Relaxed structures from a DFT study of the reaction Si-CH3 + HCl → Si-Cl + CH4 of one molecule with one Si-CH3 bond in organosilicate glass (SiCOH) with one methyl group to each Si (modelled as Si22C22O33H66)

They can include metastable forms, forms that only their symmetry keeps from distorting, and reference structures, such as a clean host or a free molecule. Many lattices were held, and may come from another functional. Learned potentials proposed many of the starting structures, and made any amorphous part.

A cell of the film after the reaction, with the volatile product taken out (21 C, 1 Cl, 63 H, 33 O and 22 Si atoms), relaxed in r2SCAN+rVV10:
140
Lattice="11.0894 -0.0019 -0.0105 -0.0254 12.0279 0.3979 -0.02 0.3939 12.4046" pbc="T T T"
Si 4.653 3.477 0.192
H 0.824 1.796 0.336
C 5.76 2.01 0.253
O 1.28 7.062 0.4
C 0.678 2.871 0.482
O 5.471 4.818 0.633
H 10.74 3.019 0.814
O 6.12 7.322 1.046
O 3.407 3.284 1.222
Si 6.314 8.948 1.19
H 6.144 1.858 1.265
O 3.64 6.579 1.357
H 3.936 9.459 1.549
Si 5.182 6.11 1.582
Si 1.876 3.484 1.731
Si 2.064 6.569 1.745
H 10.548 0.064 1.866
H 10.036 7.091 2.007
O 7.702 9.203 2.022
O 1.611 5.05 2.107
C 4.86 9.658 2.103
H 4.957 10.743 2.22
H 8.52 6.241 2.312
H 0.731 10.896 2.261
Cl 8.556 3.379 2.367
H 0.936 0.361 2.81
C 9.259 6.912 2.755
H 1.975 8.723 2.918
C 0.203 11.618 2.894
H 7.423 12.102 2.974
O 1.725 2.651 3.123
H 4.755 9.22 3.103
C 1.747 7.683 3.173
Si 8.497 8.505 3.256
C 5.452 5.707 3.358
H 0.716 7.647 3.531
H 6.055 0.571 3.558
H 4.813 4.862 3.642
H 6.486 5.434 3.586
H 9.719 6.392 3.598
O 9.661 9.504 3.754
C 6.935 11.984 3.948
H 5.189 6.558 3.995
H 2.403 7.408 4.008
H 6.633 10.936 4.038
Si 10.504 10.767 4.311
Si 9.055 3.307 4.356
O 10.65 3.254 4.502
O 7.411 8.29 4.461
Si 1.137 2.872 4.623
Si 8.094 0.422 4.918
O 8.32 2.033 4.977
O 8.481 4.64 5.047
H 2.024 5.145 4.954
H 4.333 1.447 5.117
O 9.521 11.761 5.138
H 3.752 11.859 5.057
O 1.27 1.46 5.413
O 0.527 10.205 5.363
C 3.942 0.502 5.511
C 2.076 4.197 5.499
H 3.132 3.915 5.579
H 10.298 7.33 5.684
H 0.024 5.767 5.824
Si 7.28 8.139 6.072
H 4.841 8.023 6.225
C 10.362 6.41 6.275
H 5.408 9.706 6.295
Si 2.364 0.781 6.418
Si 8.744 5.528 6.393
H 1.708 4.351 6.518
O 7.509 6.584 6.509
H 1.706 7.844 6.452
H 4.695 12.095 6.544
C 5.616 8.683 6.626
O 8.466 9.042 6.727
O 7.409 12.034 6.739
Si 0.883 10.101 6.946
C 1.889 8.585 7.236
H 2.956 8.821 7.238
H 10.72 6.676 7.274
O 1.725 11.42 7.391
O 2.63 1.774 7.682
O 8.712 4.513 7.657
H 5.543 8.658 7.719
O 10.612 10.08 7.829
H 3.171 6.05 7.981
H 4.518 4.91 8.103
Si 9.139 9.499 8.123
O 8.904 1.158 8.214
H 1.632 8.129 8.196
Si 7.697 12.109 8.338
H 5.749 1.456 8.392
C 3.9 5.612 8.672
C 6.167 0.535 8.814
O 8.219 10.636 8.82
O 0.288 1.77 8.857
H 4.551 6.416 9.03
Si 1.865 2.053 9.098
O 9.2 8.233 9.114
H 5.383 11.779 9.118
Si 8.814 4.583 9.285
Si 9.865 1.684 9.418
O 2.045 3.622 9.477
H 6.441 4.167 9.737
O 9.887 5.749 9.663
H 6.781 5.897 9.651
O 9.374 3.171 9.846
H 3.271 8.602 9.78
H 6.342 0.702 9.882
C 7.166 4.938 10.014
Si 3.031 4.772 10.062
Si 9.91 7.277 10.218
O 0.38 7.735 10.345
C 2.569 0.929 10.38
H 3.657 1.046 10.435
H 2.329 11.92 10.496
C 9.769 0.558 10.876
O 2.142 5.833 10.918
C 3.051 8.553 10.851
H 10.081 11.578 11.011
O 4.077 4.054 11.08
H 7.204 4.985 11.107
Si 1.692 7.367 11.229
H 2.787 9.563 11.186
H 8.744 0.478 11.253
H 7.297 9.731 11.344
H 5.556 10.063 11.348
H 2.156 1.108 11.376
H 3.963 8.25 11.377
H 10.391 0.927 11.697
H 7.965 7.233 11.72
C 9.043 7.384 11.823
H 0.77 3.767 11.921
C 6.475 10.141 11.939
H 6.599 2.533 11.989
H 6.677 11.208 12.089
H 9.203 8.349 12.313
H 5.2 1.499 12.357
H 9.422 6.605 12.491

A cell of the film after the gas was taken out (22 C, 66 H, 33 O and 22 Si atoms), relaxed in r2SCAN+rVV10:
143
Lattice="11.0894 -0.0019 -0.0105 -0.0254 12.0279 0.3979 -0.02 0.3939 12.4046" pbc="T T T"
Si 4.743 3.528 0.129
C 5.847 2.056 0.177
H 0.984 1.758 0.255
O 1.333 7.094 0.298
C 0.812 2.833 0.365
H 10.856 2.968 0.639
O 5.575 4.852 0.601
O 6.164 7.375 0.967
Si 6.362 9.003 1.085
H 6.208 1.875 1.194
O 3.498 3.329 1.158
O 3.69 6.587 1.256
H 3.982 9.522 1.413
Si 5.239 6.161 1.515
Si 1.955 3.497 1.642
Si 2.111 6.583 1.639
H 8.975 2.506 1.868
H 9.439 4.218 1.858
H 10.071 7.137 1.898
O 7.746 9.264 1.922
O 1.643 5.063 1.979
C 4.901 9.728 1.974
H 4.998 10.814 2.077
H 10.643 12.054 2.108
H 7.758 3.754 2.156
H 8.536 6.317 2.205
H 0.886 10.902 2.207
C 8.801 3.476 2.347
C 9.293 6.969 2.647
H 1.007 0.406 2.705
H 2.015 8.728 2.828
C 0.31 11.631 2.789
H 7.46 12.049 2.866
O 1.792 2.681 3.038
H 4.784 9.306 2.98
C 1.797 7.685 3.077
Si 8.545 8.566 3.155
C 5.488 5.792 3.303
H 0.767 7.638 3.438
H 6.108 0.56 3.452
H 9.741 6.44 3.492
H 4.849 4.947 3.591
H 6.52 5.534 3.56
O 9.718 9.557 3.644
H 5.207 6.652 3.92
H 2.456 7.408 3.908
C 6.99 11.977 3.854
H 6.69 10.934 3.993
Si 9.137 3.369 4.158
Si 10.577 10.811 4.206
O 7.463 8.347 4.361
Si 1.209 2.895 4.548
O 10.729 3.272 4.452
Si 8.167 0.487 4.787
O 8.357 2.094 4.772
O 8.562 4.686 4.914
H 2.114 5.163 4.872
O 9.601 11.831 5.004
H 3.853 11.884 4.97
H 4.455 1.45 5.084
O 1.373 1.476 5.32
O 0.584 10.238 5.268
C 4.039 0.501 5.444
C 2.171 4.213 5.413
H 3.228 3.928 5.478
H 10.386 7.341 5.575
H 0.11 5.782 5.774
Si 7.346 8.172 5.973
H 4.909 8.036 6.143
C 10.432 6.433 6.187
H 5.463 9.725 6.204
Si 2.454 0.793 6.332
Si 8.813 5.548 6.268
H 1.758 7.866 6.35
H 1.816 4.367 6.437
O 7.583 6.616 6.392
C 5.681 8.705 6.537
H 4.773 12.066 6.479
O 8.529 9.079 6.627
O 7.511 12.114 6.627
Si 0.945 10.129 6.85
C 1.945 8.606 7.133
H 3.013 8.839 7.135
H 10.759 6.723 7.19
O 1.799 11.437 7.302
O 8.764 4.538 7.54
O 2.725 1.789 7.595
H 5.615 8.682 7.631
O 10.675 10.112 7.732
H 3.268 6.086 7.895
H 4.639 4.978 8.042
Si 9.197 9.544 8.023
O 9.037 1.191 8.107
H 1.688 8.15 8.094
Si 7.8 12.177 8.223
H 5.883 1.567 8.274
C 3.997 5.668 8.599
C 6.284 0.642 8.704
O 8.279 10.69 8.708
O 0.408 1.786 8.817
Si 1.987 2.075 9.02
H 4.623 6.489 8.961
O 9.246 8.288 9.029
H 5.484 11.9 9.018
Si 8.884 4.612 9.164
Si 9.968 1.721 9.33
O 2.171 3.646 9.391
O 9.941 5.795 9.536
H 6.833 5.892 9.572
O 9.477 3.216 9.731
H 6.524 4.156 9.653
H 3.31 8.67 9.687
H 6.465 0.814 9.77
C 7.242 4.937 9.921
Si 3.124 4.819 9.98
Si 9.962 7.314 10.111
O 0.432 7.77 10.245
C 2.73 0.967 10.295
H 3.809 1.14 10.36
H 2.549 11.952 10.398
C 9.828 0.611 10.798
O 2.2 5.87 10.814
C 3.101 8.596 10.758
H 10.127 11.623 10.946
O 4.169 4.132 11.021
H 7.3 4.978 11.013
Si 1.745 7.402 11.126
H 2.837 9.596 11.118
H 8.796 0.55 11.161
H 7.358 9.744 11.237
H 5.62 10.085 11.227
H 2.302 1.111 11.291
H 4.017 8.284 11.27
H 10.448 0.975 11.622
H 8.018 7.259 11.619
C 9.098 7.398 11.721
H 0.937 3.705 11.796
C 6.536 10.167 11.821
H 6.699 2.593 11.934
H 6.744 11.236 11.953
H 5.294 1.552 12.25
H 9.268 8.353 12.227
H 9.473 6.604 12.374

A cell of the film with the gas or its products, at a minimum along the reaction's path (22 C, 1 Cl, 67 H, 33 O and 22 Si atoms), relaxed in r2SCAN+rVV10:
145
Lattice="11.9226 0.101 -0.072 0.0994 11.7058 -0.0318 -0.0716 -0.0326 11.9666" pbc="T T T"
O 4.606 4.764 -0.035
O 2.207 3.699 0.058
O 6.093 0.214 0.292
O 0.786 1.478 0.272
Si 4.515 0.609 0.418
O 4.378 2.212 0.447
Si 3.689 3.663 0.731
Si 10.061 10.647 0.737
O 8.441 10.69 0.979
O 10.538 0.413 1.126
O 6.997 4.679 1.103
H 3.038 8.794 1.104
H 4.583 7.931 1.19
H 8.365 2.142 1.328
H 3.068 7.046 1.386
Si 11.756 1.411 1.508
Si 7.279 11.701 1.469
H 8.059 7.528 1.557
C 3.575 7.988 1.618
H 10.432 8.366 1.616
H 11.926 9.305 1.566
H 0.313 5.561 1.715
O 11.117 2.863 1.841
C 10.854 9.36 1.788
O 4.076 11.7 1.791
C 7.819 1.603 2.106
O 9.311 4.689 2.329
H 6.993 2.245 2.433
Si 7.786 5.234 2.403
C 3.643 4.002 2.538
C 7.746 7.073 2.5
H 3.26 5.005 2.749
H 6.728 7.412 2.714
O 6.437 10.956 2.694
H 1.345 11.389 2.744
Si 10.738 4.102 2.813
C 0.084 5.329 2.762
H 4.659 3.956 2.946
H 10.729 9.597 2.85
C 0.785 0.649 3.01
H 8.498 1.466 2.955
H 3.019 3.279 3.074
Si 4.859 11.215 3.143
H 11.651 6.347 3.171
H 1.589 1.334 3.299
H 1.014 5.026 3.252
H 8.393 7.453 3.299
Si 3.647 8.33 3.432
O 7.043 4.548 3.689
O 4.198 9.858 3.677
H 0.126 0.522 3.874
H 1.248 8.792 3.856
H 7.661 10.667 3.973
O 4.738 7.325 4.126
H 5.154 1.726 4.158
O 10.648 3.521 4.337
H 1.696 7.141 4.322
C 2.033 8.182 4.318
C 4.709 0.784 4.494
H 3.679 0.989 4.807
Cl 8.63 10.618 4.856
H 11.534 7.637 5.204
Si 7.169 4.816 5.293
H 5.264 0.446 5.377
H 9.783 7.349 5.367
H 2.13 8.498 5.364
O 6.7 6.342 5.594
Si 5.312 7.18 5.646
O 8.733 4.73 5.695
H 6.153 9.479 5.723
Si 10.098 3.859 5.832
H 5.126 3.596 5.937
C 10.704 7.584 5.912
H 0.131 11.329 5.976
H 6.568 2.573 6.112
H 1.892 11.218 6.1
H 9.208 1.594 6.205
C 6.178 3.588 6.238
H 10.582 8.573 6.362
C 5.613 8.828 6.416
O 4.206 6.305 6.469
O 11.159 4.826 6.605
C 0.986 11.544 6.625
H 4.669 9.318 6.682
H 0.945 0.924 6.79
C 9.799 2.314 6.782
H 10.727 1.819 7.08
Si 10.982 6.326 7.227
H 6.227 3.838 7.304
H 6.231 8.73 7.314
H 3.754 1.229 7.574
H 9.244 2.552 7.696
H 2.222 4.35 7.891
O 0.975 9.054 7.94
Si 3.885 6.143 8.057
H 8.263 11.273 8.065
H 3.844 3.684 8.161
O 0.408 6.504 8.172
Si 0.814 10.642 8.221
H 4.813 11.589 8.18
O 9.709 6.31 8.253
C 3.166 4.499 8.426
C 4.198 0.811 8.484
O 2.883 7.341 8.498
H 4.956 1.517 8.841
Si 1.327 7.702 8.775
O 11.28 11.033 8.814
O 5.283 6.363 8.861
O 9.903 8.8 9.039
C 8.466 11.291 9.141
O 7.578 7.59 9.193
O 1.979 11.057 9.276
Si 9.178 7.373 9.361
H 5.151 9.5 9.387
H 8.459 0.632 9.483
H 6.102 3.726 9.53
H 2.962 4.422 9.499
Si 9.995 10.348 9.54
H 7.601 10.864 9.66
Si 2.916 0.504 9.772
H 11.091 2.902 9.778
H 0.119 4.292 9.762
Si 6.133 7.303 9.88
O 2.099 1.878 10.065
H 7.765 3.897 10.114
C 5.285 8.88 10.279
C 11.703 3.598 10.363
C 6.734 3.688 10.422
C 1.114 7.937 10.59
H 4.292 8.695 10.7
H 6.698 2.67 10.827
H 0.114 8.281 10.865
H 1.829 8.695 10.93
H 5.859 9.461 11.008
H 11.066 4.046 11.133
C 9.594 6.773 11.054
H 1.328 7.007 11.13
O 10.261 10.298 11.143
O 3.714 11.677 11.118
Si 1.192 2.61 11.202
O 6.387 6.442 11.24
H 10.673 6.637 11.168
H 9.11 5.815 11.268
Si 6.138 4.898 11.68
H 9.256 7.489 11.808

A cell of the film with the gas or its products, at a minimum along the reaction's path (22 C, 1 Cl, 67 H, 33 O and 22 Si atoms), relaxed in r2SCAN+rVV10:
145
Lattice="11.9226 0.101 -0.072 0.0994 11.7058 -0.0318 -0.0716 -0.0326 11.9666" pbc="T T T"
O 4.767 4.64 -0.03
O 2.366 3.583 0.096
O 0.899 1.379 0.171
O 6.318 0.164 0.251
Si 4.725 0.502 0.296
O 4.532 2.087 0.452
Si 10.255 10.561 0.745
Si 3.858 3.541 0.75
O 8.629 10.576 0.919
O 7.211 4.496 0.989
H 4.343 7.393 1.111
H 2.883 8.399 1.086
O 10.702 0.33 1.166
Si 0.027 1.224 1.537
H 2.771 6.686 1.506
H 8.168 7.406 1.477
Si 7.435 11.521 1.466
H 8.485 1.981 1.573
H 0.437 5.515 1.643
C 3.389 7.583 1.616
O 4.208 11.445 1.571
H 10.57 8.292 1.686
H 0.166 9.089 1.683
O 11.332 2.778 1.828
C 11.018 9.28 1.829
O 9.503 4.612 2.234
C 7.948 1.353 2.29
Si 7.955 5.09 2.3
C 7.829 6.925 2.398
O 6.524 10.65 2.534
C 3.845 3.843 2.56
H 6.789 7.221 2.566
H 7.116 1.94 2.693
C 0.264 5.262 2.696
H 1.499 11.247 2.659
Si 10.919 4.035 2.762
H 3.528 4.858 2.816
C 1.057 0.558 2.908
H 10.905 9.547 2.885
Si 4.959 10.883 2.895
H 4.86 3.713 2.953
H 8.635 1.13 3.114
H 1.95 1.168 3.079
H 3.19 3.137 3.079
H 1.219 4.949 3.129
H 11.856 6.271 3.139
H 8.419 7.319 3.233
Si 3.644 8.052 3.382
O 4.231 9.586 3.442
O 7.238 4.385 3.586
H 0.486 0.538 3.842
O 4.792 7.097 4.049
H 1.297 8.565 3.964
O 10.783 3.486 4.292
Cl 4.757 0.593 4.4
C 2.123 8.015 4.429
H 1.797 6.983 4.596
H 1.381 2.981 4.839
H 11.517 7.55 5.12
Si 7.279 4.642 5.194
H 9.781 7.291 5.425
H 2.307 8.461 5.413
H 2.47 4.216 5.536
O 6.797 6.165 5.486
H 6.401 9.267 5.493
H 2.935 2.493 5.559
C 2.1 3.192 5.631
Si 5.425 7.022 5.552
O 8.82 4.577 5.684
H 5.195 3.471 5.758
Si 10.228 3.781 5.794
H 6.59 2.383 5.885
C 10.745 7.527 5.892
H 0.257 11.196 5.909
H 2.021 11.146 6.037
H 9.415 1.489 6.147
C 6.242 3.405 6.07
C 5.806 8.699 6.218
H 10.677 8.526 6.334
H 4.897 9.273 6.426
O 4.334 6.207 6.453
H 1.606 3.085 6.597
O 11.248 4.781 6.576
C 1.105 11.46 6.551
H 1.037 0.843 6.673
C 10.004 2.21 6.724
H 10.951 1.733 6.987
H 6.287 3.59 7.149
H 6.392 8.619 7.14
Si 11.095 6.278 7.201
H 3.776 1.234 7.389
H 9.464 2.412 7.655
O 1.107 9.011 7.907
H 4.881 11.6 7.924
H 3.917 3.653 8.126
Si 4.051 6.118 8.054
O 0.557 6.46 8.088
H 2.324 4.404 8.248
Si 0.959 10.603 8.172
H 8.391 11.26 8.207
C 4.281 0.818 8.266
O 9.861 6.268 8.272
O 3.032 7.318 8.45
H 5.058 1.527 8.575
C 3.368 4.495 8.555
Si 1.468 7.652 8.72
O 5.467 6.398 8.801
O 11.438 11 8.794
O 10.083 8.757 9.053
O 7.757 7.574 9.24
O 2.139 11.04 9.2
C 8.65 11.251 9.272
H 6.169 3.697 9.413
Si 9.354 7.334 9.387
H 5.336 9.481 9.497
Si 3.098 0.491 9.637
H 8.664 0.585 9.632
H 3.411 4.407 9.646
Si 10.194 10.298 9.573
H 11.307 2.924 9.689
H 0.337 4.314 9.792
H 7.809 10.819 9.825
Si 6.303 7.259 9.893
O 2.29 1.847 10.023
H 7.848 3.811 9.966
C 6.82 3.604 10.287
C -0.019 3.48 10.405
C 5.46 8.819 10.36
C 1.258 7.858 10.537
H 6.777 2.569 10.645
H 0.257 8.178 10.832
H 4.463 8.624 10.766
H 1.961 8.631 10.871
O 4.009 11.649 10.911
H 11.242 3.983 11.108
C 9.78 6.716 11.07
H 1.505 6.931 11.068
H 6.035 9.363 11.117
Si 1.364 2.543 11.167
O 6.526 6.324 11.209
H 10.854 6.535 11.164
O 10.531 10.219 11.164
H 9.262 5.777 11.288
Si 6.287 4.767 11.614
H 9.488 7.44 11.835

A cell of the film after the reaction, with the volatile product taken out (21 C, 1 Cl, 63 H, 33 O and 22 Si atoms), relaxed in r2SCAN+rVV10:
140
Lattice="11.9226 0.101 -0.072 0.0994 11.7058 -0.0318 -0.0716 -0.0326 11.9666" pbc="T T T"
O 4.74 4.66 -0.003
O 2.344 3.581 0.118
O 0.909 1.352 0.205
O 6.302 0.172 0.359
Si 4.713 0.523 0.387
O 4.525 2.113 0.497
Si 3.833 3.561 0.78
Si 10.2 10.518 0.774
O 7.201 4.497 0.988
O 8.587 10.553 1.044
O 10.683 0.289 1.127
H 4.533 7.69 1.126
H 2.991 8.565 1.099
H 3.019 6.823 1.398
H 8.196 7.402 1.433
Si 11.906 1.301 1.463
H 0.402 5.476 1.533
H 8.505 1.967 1.64
C 3.545 7.762 1.597
Si 7.413 11.531 1.577
H 10.565 8.257 1.704
H 0.15 9.072 1.665
O 4.179 11.515 1.68
O 11.258 2.754 1.774
C 11.007 9.248 1.839
O 9.482 4.609 2.266
Si 7.94 5.106 2.296
C 7.957 1.365 2.371
C 7.841 6.944 2.359
H 6.805 7.259 2.513
C 3.811 3.898 2.586
C 0.265 5.233 2.594
Si 10.916 4.02 2.724
O 6.481 10.707 2.667
H 1.451 11.273 2.742
H 7.137 1.977 2.76
H 3.513 4.927 2.808
H 10.917 9.512 2.899
C 0.957 0.57 2.965
H 4.823 3.763 2.985
H 1.232 4.913 2.991
H 11.889 6.249 3.042
Si 4.918 10.973 3.019
H 3.142 3.218 3.124
H 8.64 1.147 3.2
H 1.812 1.216 3.19
H 8.43 7.344 3.192
Si 3.696 8.128 3.401
O 7.196 4.435 3.587
O 4.164 9.696 3.59
H 0.327 0.53 3.859
H 1.298 8.431 3.899
O 4.889 7.21 4.04
O 10.86 3.475 4.262
C 2.144 7.929 4.381
Cl 4.713 0.712 4.494
H 1.891 6.871 4.505
H 11.515 7.451 5.043
Si 7.323 4.7 5.189
H 9.783 7.311 5.428
H 2.258 8.359 5.383
O 6.863 6.227 5.496
H 6.463 9.344 5.535
O 8.889 4.629 5.592
Si 5.497 7.097 5.551
Si 10.266 3.784 5.745
H 5.273 3.515 5.839
C 10.778 7.496 5.848
H 6.684 2.448 5.948
H 0.29 11.34 6.021
H 9.372 1.517 6.076
C 6.329 3.469 6.124
H 2.049 11.255 6.173
H 10.796 8.507 6.266
C 5.878 8.758 6.254
O 4.381 6.275 6.41
H 4.966 9.322 6.48
O 11.296 4.753 6.555
C 9.957 2.225 6.673
C 1.129 11.547 6.693
H 1.071 0.923 6.891
H 10.877 1.724 6.982
H 6.403 3.677 7.197
Si 11.113 6.255 7.168
H 6.473 8.663 7.168
H 3.789 1.161 7.465
H 9.383 2.452 7.579
H 2.353 4.326 7.817
O 1.118 9.018 7.927
H 3.973 3.635 8.022
Si 4.039 6.097 7.989
H 4.877 11.516 8.002
O 0.558 6.459 8.072
H 8.404 11.233 8.146
O 9.865 6.232 8.221
C 4.29 0.741 8.343
C 3.312 4.449 8.332
Si 0.96 10.597 8.261
O 3.03 7.291 8.425
H 5.077 1.44 8.647
Si 1.473 7.638 8.714
O 5.428 6.303 8.81
O 11.431 10.956 8.882
O 10.047 8.72 9.022
O 7.734 7.49 9.179
C 8.622 11.219 9.219
Si 9.335 7.284 9.34
O 2.133 10.994 9.317
H 3.136 4.339 9.407
H 5.35 9.428 9.388
H 6.065 3.612 9.466
H 8.633 0.551 9.586
Si 10.144 10.249 9.581
Si 3.105 0.446 9.72
H 11.309 2.846 9.707
H 7.757 10.793 9.739
H 0.342 4.234 9.754
H 7.765 3.802 9.925
Si 6.283 7.206 9.854
O 2.312 1.822 10.068
C 6.763 3.572 10.306
C 5.46 8.791 10.272
C -0.02 3.427 10.399
C 1.262 7.815 10.535
H 6.775 2.55 10.702
H 4.458 8.625 10.679
H 0.264 8.151 10.828
H 1.98 8.56 10.894
C 9.763 6.668 11.023
H 1.478 6.869 11.046
H 6.038 9.351 11.016
O 4.009 11.632 11.01
H 11.238 3.959 11.082
H 10.839 6.493 11.114
Si 1.363 2.517 11.195
H 9.249 5.727 11.245
O 6.513 6.312 11.197
O 10.389 10.134 11.185
Si 6.258 4.762 11.622
H 9.47 7.394 11.786

A cell of the film after the reaction, with the volatile product taken out (21 C, 1 Cl, 63 H, 33 O and 22 Si atoms), relaxed in r2SCAN+rVV10:
140
Lattice="11.9226 0.101 -0.072 0.0994 11.7058 -0.0318 -0.0716 -0.0326 11.9666" pbc="T T T"
O 4.739 4.654 -0.013
O 2.344 3.575 0.108
O 0.901 1.351 0.196
O 6.301 0.167 0.335
Si 4.712 0.518 0.367
O 4.524 2.106 0.49
Si 3.832 3.556 0.77
Si 10.206 10.526 0.775
O 7.195 4.488 0.99
O 8.589 10.556 1.022
O 10.679 0.298 1.139
H 4.478 7.628 1.126
H 2.966 8.553 1.105
H 2.938 6.816 1.428
H 8.178 7.397 1.443
Si 11.911 1.303 1.464
H 8.517 1.963 1.628
H 0.401 5.489 1.555
C 3.499 7.738 1.608
Si 7.413 11.532 1.555
H 10.558 8.264 1.707
H 0.145 9.076 1.69
O 4.18 11.501 1.656
O 11.277 2.759 1.787
C 10.999 9.255 1.848
O 9.481 4.602 2.259
Si 7.937 5.095 2.297
C 7.952 1.367 2.351
C 7.832 6.932 2.369
H 6.795 7.242 2.533
C 3.807 3.891 2.577
C 0.256 5.246 2.614
O 6.483 10.706 2.646
H 7.128 1.984 2.724
Si 10.915 4.023 2.732
H 1.461 11.263 2.718
H 3.516 4.922 2.8
H 10.894 9.517 2.907
C 0.975 0.562 2.951
H 4.816 3.747 2.98
H 1.222 4.933 3.02
Si 4.919 10.966 2.998
H 3.13 3.217 3.111
H 11.869 6.26 3.06
H 8.618 1.149 3.194
H 1.836 1.201 3.169
H 8.425 7.329 3.201
Si 3.678 8.123 3.405
O 7.2 4.418 3.588
O 4.173 9.685 3.567
H 0.356 0.52 3.853
H 1.29 8.472 3.916
O 4.864 7.2 4.046
O 10.847 3.48 4.27
C 2.129 7.957 4.397
Cl 4.708 0.706 4.472
H 1.86 6.903 4.52
H 11.53 7.495 5.086
Si 7.311 4.686 5.191
H 9.791 7.276 5.409
H 2.254 8.384 5.399
O 6.847 6.214 5.488
H 6.509 9.315 5.54
O 8.872 4.614 5.611
Si 5.487 7.091 5.552
H 5.252 3.507 5.826
Si 10.255 3.779 5.756
H 6.659 2.437 5.945
C 10.763 7.495 5.865
H 0.27 11.31 6.003
H 9.372 1.507 6.075
C 6.306 3.458 6.118
H 2.03 11.21 6.133
C 5.885 8.752 6.244
H 10.721 8.498 6.3
O 4.375 6.278 6.425
H 4.98 9.34 6.432
O 11.281 4.75 6.569
C 9.96 2.211 6.674
C 1.12 11.52 6.66
H 1.075 0.898 6.84
H 10.884 1.711 6.97
H 6.374 3.666 7.192
Si 11.104 6.252 7.182
H 6.446 8.654 7.179
H 3.795 1.182 7.451
H 9.392 2.427 7.587
H 2.36 4.324 7.838
O 1.11 9.008 7.925
H 3.982 3.639 8.04
Si 4.038 6.101 8.005
H 4.882 11.535 7.985
O 0.551 6.452 8.083
O 9.857 6.235 8.238
Si 0.959 10.592 8.243
H 8.402 11.25 8.172
C 4.292 0.758 8.329
C 3.319 4.451 8.351
O 3.023 7.289 8.444
H 5.078 1.456 8.64
Si 1.465 7.636 8.722
O 5.427 6.317 8.822
O 11.435 10.959 8.871
O 10.048 8.725 9.036
O 7.733 7.502 9.196
C 8.631 11.229 9.243
O 2.139 10.995 9.287
H 3.145 4.34 9.427
Si 9.333 7.29 9.356
H 5.342 9.436 9.418
H 6.078 3.63 9.455
H 8.649 0.559 9.614
Si 10.154 10.256 9.587
Si 3.104 0.451 9.7
H 11.308 2.858 9.692
H 0.336 4.25 9.765
H 7.769 10.804 9.769
H 7.776 3.807 9.929
Si 6.283 7.213 9.871
O 2.302 1.82 10.056
C 6.77 3.579 10.301
C 5.46 8.796 10.299
C -0.025 3.43 10.397
C 1.25 7.825 10.542
H 6.774 2.554 10.688
H 4.462 8.627 10.714
H 0.25 8.156 10.831
H 1.961 8.581 10.893
C 9.763 6.673 11.038
H 6.045 9.353 11.039
O 4.007 11.633 10.99
H 11.229 3.949 11.085
H 10.839 6.494 11.125
H 1.476 6.887 11.062
Si 1.357 2.515 11.186
O 6.514 6.312 11.208
O 10.419 10.145 11.189
H 9.249 5.732 11.259
Si 6.259 4.759 11.621
H 9.475 7.397 11.804
